Relaxed crystal structures

In4Sn3O12 (P-1), relaxed in r2SCAN:
{"group": "P-1", "cell": {"a": 6.155, "b": 6.373, "c": 6.191, "alpha": 98.91, "beta": 99.34, "gamma": 99.9}, "sites": [["Sn", "1a", 0, 0, 0], ["Sn", "2i", 0.6007, 0.3277, 0.147], ["In", "2i", 0.1318, 0.6056, 0.3113], ["In", "2i", 0.3025, 0.129, 0.6055], ["O", "2i", 0.3239, 0.1141, 0.9601], ["O", "2i", 0.9243, 0.3031, 0.1006], ["O", "2i", 0.0787, 0.9376, 0.312], ["O", "2i", 0.5816, 0.1783, 0.4133], ["O", "2i", 0.409, 0.5711, 0.1649], ["O", "2i", 0.1919, 0.4242, 0.589]]}

In4Hf3O12 (P-1), relaxed in r2SCAN:
{"group": "P-1", "cell": {"a": 6.21, "b": 6.181, "c": 6.352, "alpha": 99.47, "beta": 99.52, "gamma": 98.33}, "sites": [["Hf", "1a", 0, 0, 0], ["Hf", "2i", 0.6072, 0.3102, 0.1355], ["In", "2i", 0.1424, 0.6012, 0.3232], ["In", "2i", 0.3048, 0.1293, 0.5999], ["O", "2i", 0.3232, 0.089, 0.9508], ["O", "2i", 0.9348, 0.3135, 0.1068], ["O", "2i", 0.0892, 0.936, 0.3109], ["O", "2i", 0.5708, 0.1805, 0.408], ["O", "2i", 0.4147, 0.5675, 0.1664], ["O", "2i", 0.19, 0.4271, 0.5936]]}

In4Hf3O12 (R3), relaxed in r2SCAN:
{"group": "R3", "cell": {"a": 9.556, "c": 8.785}, "sites": [["In", "3a", 0, 0, 0], ["Hf", "9b", 0.2588, 0.209, 0.3521], ["In", "9b", 0.7513, 0.7857, 0.6544], ["O", "9b", 0.1994, 0.1864, 0.1233], ["O", "9b", 0.7777, 0.8191, 0.8948], ["O", "9b", 0.1681, 0.9667, 0.391], ["O", "9b", 0.8055, 0.025, 0.6103]]}
